Relaxed structures from a DFT study of interstitial F at the threading edge (a-type) dislocation in GaN (P63mc)

They can include metastable forms and reference structures, such as a clean host or a free molecule. Learned potentials proposed many of the starting structures, and made any amorphous part.

The defect in the dipole's cell (FGa340N340, charge -3), relaxed in r2SCAN:
681
Lattice="27.1054 0 -0.0001 1.511 27.6512 -0.0001 0 0 10.3674" pbc="T T T"
Ga 19.521 1.53 0.002
Ga 16.195 1.595 0.004
Ga 22.855 1.587 0.003
Ga 12.822 1.77 0.006
Ga 26.248 1.758 0.006
Ga 2.558 1.949 0.007
Ga 9.426 1.958 0.007
Ga 5.996 2.137 0.005
Ga 17.886 4.28 0.003
Ga 21.16 4.269 0.003
Ga 24.459 4.348 0.002
Ga 14.599 4.377 0.003
Ga 0.707 4.513 0.002
Ga 11.266 4.546 0.002
Ga 4.122 4.744 0.009
Ga 7.867 4.761 0.01
Ga 19.523 7.008 0.002
Ga 22.716 7.033 0.001
Ga 16.339 7.069 0.003
Ga 25.905 7.145 0.001
Ga 13.171 7.204 0.003
Ga 1.944 7.354 0.004
Ga 10.045 7.402 0.005
Ga 17.977 9.807 0.001
Ga 21.073 9.776 -0.001
Ga 14.912 9.936 0.005
Ga 24.161 9.853 0.001
Ga 27.193 10.041 0.005
Ga 11.899 10.128 0.008
Ga 3.01 10.377 0.003
Ga 8.97 10.415 0.006
Ga 13.503 12.894 0.002
Ga 1.441 13.059 0.001
Ga 10.528 13.121 0.008
Ga 4.45 13.266 0.007
Ga 7.515 13.285 0.01
Ga 12.077 15.861 0.006
Ga 2.897 15.973 0.005
Ga 9.045 16.012 0.011
Ga 5.97 16.053 0.011
Ga 13.674 18.608 0.002
Ga 1.294 18.689 0.001
Ga 10.609 18.748 0.011
Ga 4.391 18.797 0.01
Ga 7.506 18.816 0.012
Ga 15.406 21.317 -0.001
Ga 2.73 21.506 0.007
Ga 12.262 21.463 0.007
Ga 5.913 21.57 0.01
Ga 9.095 21.553 0.01
Ga 21.035 23.617 0.007
Ga 17.499 23.885 0
Ga 24.577 23.91 0
Ga 14.11 24.1 0.004
Ga 27.985 24.129 0.004
Ga 10.79 24.246 0.007
Ga 4.216 24.265 0.007
Ga 7.506 24.303 0.008
Ga 19.349 26.455 -0.001
Ga 22.718 26.458 0
Ga 15.934 26.658 0.006
Ga 26.149 26.667 0.006
Ga 2.455 26.862 0.007
Ga 12.544 26.854 0.007
Ga 5.84 27.013 0.007
Ga 9.172 27.01 0.007
N 19.577 18.069 1.832
N 22.478 18.096 1.833
F 21.024 20.722 1.763
N 17.977 9.807 1.946
N 21.076 9.773 1.943
N 24.169 9.852 1.945
N 27.212 10.046 1.947
N 3.036 10.374 1.932
N 8.943 10.415 1.935
N 5.989 10.65 1.912
N 19.524 12.552 1.926
N 22.573 12.575 1.926
N 16.497 12.689 1.938
N 25.586 12.764 1.936
N 13.505 12.906 1.948
N 1.439 13.062 1.94
N 10.531 13.13 1.947
N 4.44 13.29 1.938
N 7.527 13.31 1.941
N 21.036 15.285 1.887
N 18.036 15.406 1.91
N 24.031 15.454 1.91
N 15.072 15.675 1.937
N 26.983 15.778 1.934
N 12.078 15.874 1.948
N 2.894 15.987 1.944
N 5.973 16.065 1.95
N 16.668 18.436 1.918
N 25.385 18.5 1.916
N 13.656 18.623 1.946
N 1.311 18.7 1.944
N 18.431 21.16 1.898
N 23.622 21.189 1.897
N 15.364 21.335 1.945
N 26.707 21.382 1.943
N 19.522 1.518 1.969
N 16.193 1.58 1.971
N 22.858 1.569 1.97
N 26.257 1.736 1.97
N 12.813 1.753 1.971
N 2.567 1.929 1.974
N 9.417 1.942 1.975
N 5.996 2.108 1.981
N 17.884 4.27 1.965
N 21.163 4.257 1.965
N 24.47 4.333 1.967
N 14.59 4.367 1.968
N 0.731 4.501 1.97
N 11.243 4.539 1.972
N 4.17 4.718 1.98
N 7.818 4.737 1.981
N 19.524 7.002 1.957
N 22.731 7.025 1.957
N 16.325 7.066 1.96
N 25.952 7.141 1.96
N 13.123 7.206 1.963
N 2.093 7.361 1.96
N 9.893 7.413 1.962
N 5.213 7.8 1.962
N 6.781 7.81 1.962
N 14.905 9.943 1.952
N 11.878 10.138 1.953
N 9.054 16.027 1.95
N 4.398 18.805 1.953
N 7.509 18.824 1.956
N 10.606 18.76 1.954
N 2.745 21.508 1.955
N 12.248 21.47 1.956
N 5.918 21.569 1.96
N 9.092 21.555 1.96
N 21.034 23.617 1.982
N 17.462 23.89 1.965
N 24.612 23.91 1.964
N 14.088 24.09 1.964
N 28.006 24.113 1.963
N 10.783 24.236 1.967
N 4.224 24.251 1.966
N 7.507 24.293 1.967
N 19.345 26.444 1.973
N 22.722 26.445 1.973
N 15.922 26.645 1.97
N 26.162 26.648 1.969
N 2.464 26.84 1.969
N 12.536 26.837 1.97
N 5.839 26.994 1.973
N 9.173 26.992 1.973
Ga 21.036 17.095 2.539
Ga 17.852 0.644 2.595
Ga 21.192 0.644 2.595
Ga 14.471 0.822 2.599
Ga 24.589 0.823 2.599
Ga 0.894 1.016 2.601
Ga 11.081 1.016 2.601
Ga 4.311 1.19 2.599
Ga 7.679 1.19 2.599
Ga 16.222 3.424 2.598
Ga 19.521 3.361 2.597
Ga 22.827 3.411 2.597
Ga 12.885 3.588 2.6
Ga 26.183 3.568 2.599
Ga 2.483 3.763 2.605
Ga 9.5 3.779 2.605
Ga 5.996 3.981 2.606
Ga 17.911 6.113 2.597
Ga 21.133 6.099 2.596
Ga 14.691 6.21 2.598
Ga 24.369 6.173 2.597
Ga 0.525 6.336 2.598
Ga 11.452 6.378 2.599
Ga 3.816 6.539 2.601
Ga 8.177 6.559 2.603
Ga 19.521 8.846 2.595
Ga 16.405 8.912 2.598
Ga 22.647 8.868 2.595
Ga 25.753 8.981 2.599
Ga 13.326 9.052 2.602
Ga 1.698 9.188 2.604
Ga 10.293 9.246 2.606
Ga 4.61 9.556 2.6
Ga 7.378 9.572 2.601
Ga 17.982 11.65 2.59
Ga 21.057 11.613 2.586
Ga 24.127 11.694 2.59
Ga 14.946 11.793 2.597
Ga 27.15 11.896 2.595
Ga 11.948 11.995 2.6
Ga 3.005 12.199 2.6
Ga 8.974 12.239 2.603
Ga 5.987 12.407 2.603
Ga 19.514 14.386 2.571
Ga 22.571 14.408 2.571
Ga 16.496 14.535 2.586
Ga 25.582 14.608 2.586
Ga 13.524 14.764 2.594
Ga 1.436 14.901 2.594
Ga 10.529 14.966 2.601
Ga 4.446 15.097 2.603
Ga 7.507 15.117 2.605
Ga 18.047 17.238 2.56
Ga 24.019 17.285 2.56
Ga 15.121 17.533 2.585
Ga 26.943 17.625 2.584
Ga 12.104 17.716 2.599
Ga 2.87 17.813 2.599
Ga 5.956 17.888 2.603
Ga 9.047 17.853 2.603
Ga 19.574 19.804 2.58
Ga 22.485 19.831 2.584
Ga 16.839 20.28 2.592
Ga 25.224 20.336 2.59
Ga 1.194 20.527 2.598
Ga 13.78 20.459 2.599
Ga 4.34 20.633 2.6
Ga 10.656 20.591 2.6
Ga 7.503 20.653 2.601
Ga 19.11 22.861 2.586
Ga 22.958 22.885 2.585
Ga 15.717 23.129 2.589
Ga 26.365 23.171 2.59
Ga 2.591 23.328 2.594
Ga 12.405 23.293 2.594
Ga 5.874 23.399 2.598
Ga 9.135 23.385 2.598
Ga 21.033 25.492 2.589
Ga 17.588 25.702 2.595
Ga 24.487 25.719 2.595
Ga 14.189 25.909 2.597
Ga 27.904 25.929 2.598
Ga 4.179 26.083 2.598
Ga 7.506 26.13 2.598
Ga 10.827 26.07 2.598
N 21.038 17.04 4.447
N 19.652 19.794 4.387
N 22.415 19.826 4.392
N 21.127 6.104 4.55
N 24.347 6.177 4.549
N 0.447 6.327 4.548
N 11.534 6.365 4.55
N 3.562 6.497 4.53
N 8.438 6.516 4.531
N 19.517 8.834 4.54
N 16.404 8.897 4.542
N 22.642 8.856 4.539
N 13.339 9.032 4.544
N 25.74 8.965 4.539
N 1.664 9.164 4.539
N 10.332 9.221 4.543
N 4.54 9.539 4.512
N 7.453 9.555 4.514
N 17.969 11.623 4.529
N 21.056 11.588 4.525
N 24.139 11.668 4.528
N 14.93 11.764 4.537
N 27.165 11.868 4.535
N 11.938 11.969 4.543
N 3.007 12.188 4.531
N 8.977 12.229 4.535
N 5.99 12.368 4.522
N 19.5 14.347 4.503
N 22.588 14.369 4.503
N 16.469 14.496 4.522
N 25.613 14.571 4.521
N 13.502 14.733 4.538
N 1.457 14.88 4.532
N 10.514 14.948 4.542
N 4.46 15.075 4.536
N 7.5 15.096 4.539
N 18.015 17.189 4.483
N 24.054 17.238 4.482
N 15.098 17.502 4.529
N 26.967 17.6 4.526
N 12.087 17.697 4.544
N 2.886 17.797 4.54
N 9.037 17.839 4.546
N 5.958 17.877 4.545
N 16.844 20.268 4.531
N 25.223 20.331 4.529
N 1.203 20.525 4.547
N 13.772 20.452 4.549
N 19.146 22.937 4.55
N 22.926 22.965 4.549
N 17.847 0.68 4.564
N 21.197 0.682 4.563
N 14.466 0.856 4.562
N 24.592 0.861 4.561
N 11.078 1.046 4.565
N 0.896 1.051 4.564
N 4.317 1.226 4.569
N 7.673 1.224 4.57
N 16.22 3.445 4.559
N 19.52 3.383 4.558
N 22.827 3.435 4.558
N 12.889 3.607 4.561
N 26.178 3.591 4.56
N 2.472 3.78 4.568
N 9.511 3.792 4.569
N 5.997 4.042 4.581
N 17.914 6.117 4.551
N 14.712 6.21 4.551
N 4.345 20.633 4.551
N 10.649 20.588 4.552
N 7.501 20.653 4.553
N 15.72 23.157 4.557
N 26.364 23.204 4.556
N 12.4 23.311 4.559
N 2.595 23.35 4.558
N 5.875 23.414 4.558
N 9.132 23.399 4.559
N 21.033 25.547 4.569
N 17.584 25.746 4.562
N 24.49 25.767 4.561
N 14.184 25.944 4.561
N 27.909 25.969 4.561
N 4.185 26.115 4.563
N 10.82 26.099 4.563
N 7.506 26.154 4.563
Ga 4.885 7.718 5.097
Ga 7.111 7.733 5.098
Ga 19.602 18.115 5.127
Ga 22.454 18.144 5.127
Ga 19.521 1.53 5.186
Ga 16.195 1.595 5.187
Ga 22.855 1.588 5.187
Ga 12.822 1.769 5.19
Ga 26.248 1.758 5.19
Ga 2.558 1.949 5.191
Ga 9.426 1.958 5.191
Ga 5.996 2.136 5.189
Ga 17.886 4.28 5.187
Ga 21.16 4.269 5.186
Ga 24.46 4.349 5.186
Ga 14.599 4.377 5.187
Ga 0.707 4.514 5.186
Ga 11.267 4.546 5.186
Ga 4.122 4.744 5.193
Ga 7.867 4.761 5.193
Ga 19.523 7.009 5.186
Ga 22.716 7.034 5.185
Ga 16.339 7.07 5.186
Ga 25.905 7.146 5.185
Ga 13.171 7.205 5.186
Ga 1.944 7.355 5.187
Ga 10.045 7.402 5.189
Ga 17.977 9.808 5.185
Ga 21.073 9.777 5.183
Ga 14.912 9.937 5.189
Ga 24.161 9.854 5.186
Ga 27.192 10.043 5.189
Ga 11.899 10.129 5.192
Ga 3.01 10.377 5.187
Ga 8.97 10.415 5.19
Ga 5.989 10.576 5.179
Ga 19.522 12.557 5.175
Ga 22.576 12.58 5.176
Ga 16.493 12.685 5.182
Ga 25.59 12.761 5.181
Ga 13.503 12.894 5.187
Ga 1.441 13.059 5.186
Ga 10.528 13.121 5.192
Ga 4.45 13.266 5.191
Ga 7.515 13.285 5.194
Ga 21.038 15.297 5.153
Ga 18.037 15.414 5.168
Ga 24.032 15.464 5.168
Ga 15.076 15.665 5.177
Ga 26.981 15.772 5.176
Ga 12.077 15.861 5.19
Ga 2.897 15.973 5.19
Ga 9.046 16.012 5.195
Ga 5.97 16.054 5.194
Ga 16.707 18.423 5.159
Ga 25.348 18.49 5.158
Ga 13.675 18.606 5.188
Ga 1.294 18.687 5.187
Ga 10.609 18.747 5.195
Ga 4.39 18.797 5.194
Ga 7.506 18.816 5.196
Ga 18.621 21.079 5.156
Ga 23.445 21.113 5.155
Ga 15.423 21.311 5.197
Ga 26.652 21.363 5.196
Ga 2.723 21.505 5.193
Ga 12.269 21.462 5.194
Ga 5.911 21.569 5.194
Ga 9.097 21.553 5.195
Ga 21.034 23.622 5.182
Ga 17.501 23.884 5.187
Ga 24.575 23.909 5.187
Ga 14.113 24.096 5.189
Ga 27.982 24.125 5.189
Ga 10.792 24.245 5.191
Ga 4.215 24.264 5.191
Ga 7.506 24.303 5.192
Ga 19.348 26.456 5.184
Ga 22.718 26.459 5.184
Ga 15.935 26.658 5.19
Ga 26.148 26.666 5.19
Ga 2.454 26.861 5.191
Ga 12.544 26.853 5.191
Ga 5.839 27.013 5.191
Ga 9.173 27.009 5.191
N 19.568 18.086 7.025
N 22.489 18.109 7.025
N 17.884 4.27 7.149
N 21.163 4.257 7.148
N 19.524 7.002 7.141
N 22.731 7.025 7.141
N 16.325 7.066 7.143
N 25.952 7.141 7.144
N 13.123 7.206 7.147
N 2.093 7.361 7.143
N 9.893 7.413 7.146
N 5.213 7.8 7.146
N 6.782 7.81 7.146
N 17.977 9.807 7.13
N 21.076 9.773 7.127
N 14.905 9.943 7.135
N 24.169 9.853 7.129
N 27.212 10.046 7.131
N 11.878 10.139 7.137
N 3.037 10.374 7.116
N 8.943 10.415 7.119
N 5.989 10.65 7.096
N 19.523 12.553 7.11
N 22.574 12.576 7.11
N 16.497 12.69 7.122
N 25.587 12.764 7.119
N 13.505 12.907 7.132
N 1.439 13.062 7.124
N 10.531 13.13 7.131
N 4.44 13.29 7.122
N 7.527 13.31 7.125
N 21.036 15.283 7.073
N 18.034 15.414 7.097
N 24.032 15.461 7.097
N 15.071 15.677 7.122
N 26.984 15.779 7.118
N 12.078 15.875 7.132
N 2.895 15.987 7.128
N 9.054 16.027 7.134
N 5.973 16.065 7.133
N 16.67 18.438 7.103
N 25.384 18.5 7.101
N 13.659 18.622 7.13
N 1.309 18.699 7.127
N 4.397 18.805 7.137
N 7.509 18.824 7.14
N 10.608 18.759 7.138
N 18.513 21.154 7.073
N 23.541 21.182 7.072
N 15.41 21.319 7.137
N 26.662 21.365 7.135
N 2.731 21.504 7.141
N 12.263 21.466 7.142
N 5.915 21.568 7.144
N 9.096 21.553 7.144
N 24.606 23.907 7.15
N 14.094 24.084 7.148
N 28 24.107 7.147
N 19.522 1.518 7.152
N 16.193 1.58 7.154
N 22.858 1.568 7.154
N 26.257 1.736 7.154
N 12.814 1.753 7.155
N 2.567 1.928 7.158
N 9.417 1.941 7.158
N 5.996 2.107 7.165
N 24.47 4.333 7.15
N 14.59 4.367 7.152
N 0.731 4.501 7.154
N 11.243 4.539 7.156
N 4.17 4.718 7.164
N 7.818 4.736 7.165
N 21.033 23.609 7.16
N 17.468 23.887 7.151
N 4.222 24.249 7.15
N 10.786 24.234 7.151
N 7.507 24.292 7.151
N 19.346 26.443 7.157
N 22.721 26.444 7.156
N 15.923 26.643 7.154
N 26.161 26.647 7.153
N 2.462 26.837 7.153
N 12.537 26.835 7.154
N 5.839 26.992 7.157
N 9.174 26.991 7.157
Ga 21.036 17.115 7.702
Ga 19.886 19.931 7.71
Ga 22.172 19.954 7.71
Ga 17.853 0.643 7.779
Ga 21.192 0.643 7.779
Ga 14.471 0.821 7.782
Ga 24.588 0.821 7.782
Ga 0.893 1.014 7.785
Ga 11.081 1.014 7.785
Ga 4.311 1.189 7.783
Ga 7.679 1.189 7.783
Ga 16.222 3.424 7.781
Ga 19.521 3.361 7.78
Ga 22.827 3.41 7.781
Ga 12.885 3.588 7.783
Ga 26.183 3.568 7.783
Ga 2.482 3.763 7.788
Ga 9.5 3.778 7.788
Ga 5.996 3.98 7.789
Ga 17.911 6.113 7.781
Ga 21.133 6.099 7.78
Ga 14.691 6.21 7.782
Ga 24.369 6.173 7.78
Ga 0.525 6.336 7.782
Ga 11.452 6.377 7.783
Ga 3.816 6.538 7.785
Ga 8.177 6.559 7.786
Ga 19.521 8.846 7.778
Ga 16.405 8.912 7.782
Ga 22.647 8.868 7.779
Ga 25.753 8.981 7.783
Ga 13.326 9.052 7.786
Ga 1.698 9.188 7.787
Ga 10.293 9.246 7.79
Ga 4.61 9.556 7.784
Ga 7.378 9.572 7.785
Ga 21.057 11.615 7.768
Ga 17.981 11.651 7.773
Ga 24.128 11.696 7.773
Ga 14.946 11.794 7.78
Ga 27.15 11.896 7.779
Ga 11.948 11.995 7.784
Ga 3.005 12.2 7.783
Ga 8.974 12.239 7.787
Ga 5.987 12.407 7.786
Ga 19.512 14.391 7.753
Ga 22.573 14.414 7.753
Ga 16.499 14.539 7.769
Ga 25.58 14.612 7.768
Ga 13.525 14.765 7.778
Ga 1.435 14.902 7.778
Ga 10.529 14.966 7.785
Ga 4.446 15.098 7.786
Ga 7.507 15.117 7.788
Ga 18.065 17.265 7.752
Ga 24.003 17.313 7.754
Ga 15.127 17.537 7.77
Ga 26.938 17.628 7.77
Ga 12.106 17.717 7.783
Ga 2.868 17.814 7.783
Ga 5.955 17.889 7.787
Ga 9.048 17.853 7.787
Ga 16.934 20.266 7.78
Ga 25.13 20.322 7.78
Ga 1.166 20.526 7.778
Ga 13.808 20.458 7.779
Ga 4.333 20.633 7.782
Ga 10.664 20.591 7.783
Ga 7.503 20.653 7.784
Ga 19.125 22.856 7.774
Ga 22.943 22.881 7.774
Ga 15.727 23.119 7.773
Ga 26.355 23.161 7.773
Ga 2.587 23.325 7.778
Ga 12.409 23.29 7.778
Ga 5.873 23.398 7.781
Ga 9.136 23.384 7.781
Ga 21.032 25.489 7.773
Ga 17.588 25.7 7.779
Ga 24.486 25.716 7.779
Ga 14.192 25.905 7.78
Ga 27.902 25.925 7.78
Ga 4.178 26.081 7.781
Ga 7.506 26.129 7.782
Ga 10.828 26.068 7.781
N 19.561 19.77 9.544
N 22.508 19.799 9.543
N 21.038 17.036 9.624
N 17.847 0.68 9.747
N 21.197 0.681 9.747
N 14.466 0.856 9.746
N 24.592 0.862 9.745
N 11.078 1.047 9.748
N 0.896 1.052 9.748
N 16.22 3.445 9.743
N 19.52 3.382 9.742
N 22.827 3.434 9.742
N 12.889 3.607 9.744
N 26.178 3.591 9.743
N 17.914 6.116 9.734
N 21.127 6.104 9.734
N 14.712 6.21 9.735
N 24.347 6.177 9.733
N 0.447 6.327 9.731
N 11.534 6.364 9.733
N 3.563 6.497 9.713
N 8.438 6.517 9.715
N 19.517 8.833 9.723
N 16.404 8.896 9.726
N 22.642 8.855 9.722
N 13.338 9.031 9.728
N 25.741 8.964 9.723
N 1.665 9.163 9.722
N 10.332 9.221 9.726
N 4.54 9.539 9.696
N 7.453 9.555 9.697
N 17.968 11.621 9.713
N 21.056 11.586 9.708
N 24.14 11.666 9.712
N 14.928 11.762 9.721
N 27.167 11.865 9.718
N 11.938 11.968 9.727
N 3.007 12.188 9.714
N 8.977 12.229 9.718
N 5.99 12.367 9.706
N 19.5 14.342 9.687
N 22.588 14.364 9.686
N 16.463 14.489 9.705
N 25.618 14.563 9.704
N 13.501 14.733 9.722
N 1.457 14.88 9.716
N 10.514 14.948 9.725
N 4.46 15.075 9.72
N 7.5 15.095 9.722
N 18.005 17.174 9.675
N 24.064 17.223 9.676
N 15.096 17.503 9.714
N 26.968 17.602 9.711
N 12.086 17.697 9.728
N 2.887 17.797 9.724
N 9.037 17.839 9.73
N 5.959 17.877 9.729
N 16.822 20.275 9.715
N 25.244 20.338 9.714
N 1.214 20.525 9.727
N 13.761 20.452 9.729
N 4.348 20.633 9.733
N 10.645 20.588 9.735
N 7.501 20.653 9.736
N 19.143 22.936 9.743
N 22.929 22.963 9.742
N 15.716 23.163 9.741
N 26.368 23.21 9.74
N 12.399 23.312 9.742
N 2.596 23.352 9.741
N 5.875 23.415 9.742
N 9.131 23.4 9.742
N 17.583 25.748 9.745
N 24.491 25.768 9.745
N 14.183 25.946 9.744
N 27.91 25.971 9.743
N 4.185 26.116 9.746
N 10.819 26.099 9.747
N 7.506 26.155 9.746
N 4.317 1.226 9.753
N 7.673 1.224 9.753
N 2.472 3.78 9.752
N 9.511 3.792 9.753
N 5.997 4.043 9.765
N 21.033 25.544 9.752
Ga 4.885 7.718 10.28
Ga 7.111 7.733 10.281
Ga 21.038 15.297 10.328
Ga 18.032 15.403 10.344
Ga 24.036 15.452 10.344
Ga 19.598 18.115 10.272
Ga 22.457 18.145 10.273
Ga 16.711 18.43 10.333
Ga 25.344 18.497 10.332
Ga 18.605 21.071 10.334
Ga 23.46 21.104 10.333
Ga 5.989 10.576 10.363
Ga 19.522 12.554 10.357
Ga 22.575 12.576 10.357
Ga 16.491 12.681 10.365
Ga 25.592 12.756 10.364
Ga 15.076 15.666 10.358
Ga 26.98 15.773 10.358
Ga 26.669 21.369 10.366
